Relaxed structures from a DFT study of a single Cu adatom on Ta(110) with Pd in a quarter of its top layer

They can include metastable forms and reference structures, such as a clean host or a free molecule. Learned potentials proposed many of the starting structures, and made any amorphous part.

A clean slab (Pd4Ta60), relaxed in r2SCAN+rVV10 with the first 32 atoms held:
64
Lattice="11.4114 0 0 -3.8038 10.7588 0 0 0 22.5" pbc="T T F"
Ta 0 0 2
Ta 2.853 0 2
Ta 5.706 0 2
Ta 8.559 0 2
Ta -0.951 2.69 2
Ta 1.902 2.69 2
Ta 4.755 2.69 2
Ta 7.608 2.69 2
Ta -1.902 5.38 2
Ta 0.951 5.379 2
Ta 3.804 5.38 2
Ta 6.657 5.379 2
Ta -2.853 8.069 2
Ta 0 8.069 2
Ta 2.853 8.069 2
Ta 5.706 8.069 2
Ta 0.951 1.345 4.329
Ta 3.804 1.345 4.329
Ta 6.657 1.345 4.329
Ta 9.51 1.345 4.329
Ta 0 4.035 4.329
Ta 2.853 4.035 4.329
Ta 5.706 4.035 4.329
Ta 8.559 4.035 4.329
Ta -0.951 6.724 4.329
Ta 1.902 6.724 4.329
Ta 4.755 6.724 4.329
Ta 7.608 6.724 4.329
Ta -1.902 9.414 4.329
Ta 0.951 9.414 4.329
Ta 3.804 9.414 4.329
Ta 6.657 9.414 4.329
Ta 1.911 2.702 6.639
Ta 4.726 2.71 6.644
Ta 7.616 2.702 6.639
Ta 10.432 2.71 6.644
Ta 0.979 5.359 6.644
Ta 3.795 5.367 6.639
Ta 6.685 5.359 6.644
Ta 9.501 5.367 6.639
Ta 0.009 8.081 6.639
Ta 2.824 8.089 6.644
Ta 5.714 8.081 6.639
Ta 8.53 8.089 6.644
Ta -0.922 10.739 6.644
Ta 1.893 10.747 6.639
Ta 4.783 10.739 6.644
Ta 7.599 10.747 6.639
Pd 0.951 1.345 8.754
Pd 6.657 1.345 8.754
Ta 2.853 4.035 8.848
Ta 8.559 4.035 8.848
Pd -0.951 6.724 8.754
Pd 4.755 6.724 8.754
Ta 0.951 9.414 8.848
Ta 6.657 9.414 8.848
Ta 3.804 1.345 8.864
Ta 9.51 1.345 8.864
Ta 0 4.035 8.864
Ta 5.706 4.035 8.864
Ta 1.902 6.724 8.864
Ta 7.608 6.724 8.864
Ta -1.902 9.414 8.864
Ta 3.804 9.414 8.864

A clean slab (Pd4Ta60), relaxed in PBEsol with the first 32 atoms held:
64
Lattice="11.3674 0 0 -3.7891 10.7173 0 0 0 22.4132" pbc="T T F"
Ta 0 0 1.992
Ta 2.842 0 1.992
Ta 5.684 0 1.992
Ta 8.526 0 1.992
Ta -0.947 2.679 1.992
Ta 1.895 2.679 1.992
Ta 4.736 2.679 1.992
Ta 7.578 2.679 1.992
Ta -1.895 5.359 1.992
Ta 0.947 5.359 1.992
Ta 3.789 5.359 1.992
Ta 6.631 5.359 1.992
Ta -2.842 8.038 1.992
Ta 0 8.038 1.992
Ta 2.842 8.038 1.992
Ta 5.684 8.038 1.992
Ta 0.947 1.34 4.313
Ta 3.789 1.34 4.313
Ta 6.631 1.34 4.313
Ta 9.473 1.34 4.313
Ta 0 4.019 4.313
Ta 2.842 4.019 4.313
Ta 5.684 4.019 4.313
Ta 8.525 4.019 4.313
Ta -0.947 6.698 4.313
Ta 1.895 6.698 4.313
Ta 4.736 6.698 4.313
Ta 7.578 6.698 4.313
Ta -1.895 9.378 4.313
Ta 0.947 9.378 4.313
Ta 3.789 9.378 4.313
Ta 6.631 9.378 4.313
Ta 1.905 2.694 6.613
Ta 4.712 2.697 6.619
Ta 7.589 2.694 6.613
Ta 10.395 2.697 6.619
Ta 0.972 5.341 6.619
Ta 3.779 5.344 6.613
Ta 6.656 5.341 6.619
Ta 9.462 5.344 6.613
Ta 0.01 8.053 6.613
Ta 2.817 8.056 6.619
Ta 5.694 8.053 6.613
Ta 8.501 8.056 6.619
Ta -0.922 10.7 6.619
Ta 1.884 10.703 6.613
Ta 4.761 10.7 6.619
Ta 7.568 10.703 6.613
Pd 0.947 1.34 8.725
Pd 6.631 1.34 8.725
Pd -0.947 6.698 8.725
Pd 4.736 6.698 8.725
Ta 3.789 1.34 8.821
Ta 9.473 1.34 8.821
Ta 0 4.019 8.821
Ta 2.842 4.019 8.812
Ta 5.684 4.019 8.821
Ta 8.525 4.019 8.812
Ta 1.895 6.698 8.821
Ta 7.578 6.698 8.821
Ta -1.895 9.378 8.821
Ta 0.947 9.378 8.812
Ta 3.789 9.378 8.821
Ta 6.631 9.378 8.812

A clean slab (Pd4Ta60), relaxed in RPBE with the first 32 atoms held:
64
Lattice="11.5673 0 0 -3.8558 10.9058 0 0 0 22.8073" pbc="T T F"
Ta 0 0 2.027
Ta 2.892 0 2.027
Ta 5.784 0 2.027
Ta 8.675 0 2.027
Ta -0.964 2.727 2.027
Ta 1.928 2.727 2.027
Ta 4.82 2.727 2.027
Ta 7.712 2.727 2.027
Ta -1.928 5.453 2.027
Ta 0.964 5.453 2.027
Ta 3.856 5.453 2.027
Ta 6.748 5.453 2.027
Ta -2.892 8.179 2.027
Ta 0 8.179 2.027
Ta 2.892 8.179 2.027
Ta 5.784 8.179 2.027
Ta 0.964 1.363 4.388
Ta 3.856 1.363 4.388
Ta 6.748 1.363 4.388
Ta 9.639 1.363 4.388
Ta 0 4.09 4.388
Ta 2.892 4.09 4.388
Ta 5.784 4.09 4.388
Ta 8.675 4.09 4.388
Ta -0.964 6.816 4.388
Ta 1.928 6.816 4.388
Ta 4.82 6.816 4.388
Ta 7.712 6.816 4.388
Ta -1.928 9.543 4.388
Ta 0.964 9.543 4.388
Ta 3.856 9.543 4.388
Ta 6.748 9.543 4.388
Ta 1.938 2.74 6.731
Ta 4.791 2.747 6.733
Ta 7.721 2.74 6.731
Ta 10.575 2.747 6.733
Ta 0.993 5.433 6.733
Ta 3.846 5.439 6.731
Ta 6.776 5.433 6.733
Ta 9.63 5.439 6.731
Ta 0.01 8.193 6.731
Ta 2.863 8.2 6.733
Ta 5.793 8.193 6.731
Ta 8.647 8.2 6.733
Ta -0.935 10.886 6.733
Ta 1.918 10.892 6.731
Ta 4.848 10.886 6.733
Ta 7.702 10.892 6.731
Pd 0.964 1.363 8.891
Pd 6.748 1.363 8.891
Pd -0.964 6.816 8.891
Pd 4.82 6.816 8.891
Ta 3.856 1.363 8.966
Ta 9.639 1.363 8.966
Ta 0 4.09 8.966
Ta 2.892 4.09 8.962
Ta 5.784 4.09 8.966
Ta 8.675 4.09 8.962
Ta 1.928 6.816 8.966
Ta 7.712 6.816 8.966
Ta -1.928 9.543 8.966
Ta 0.964 9.543 8.962
Ta 3.856 9.543 8.966
Ta 6.748 9.543 8.962
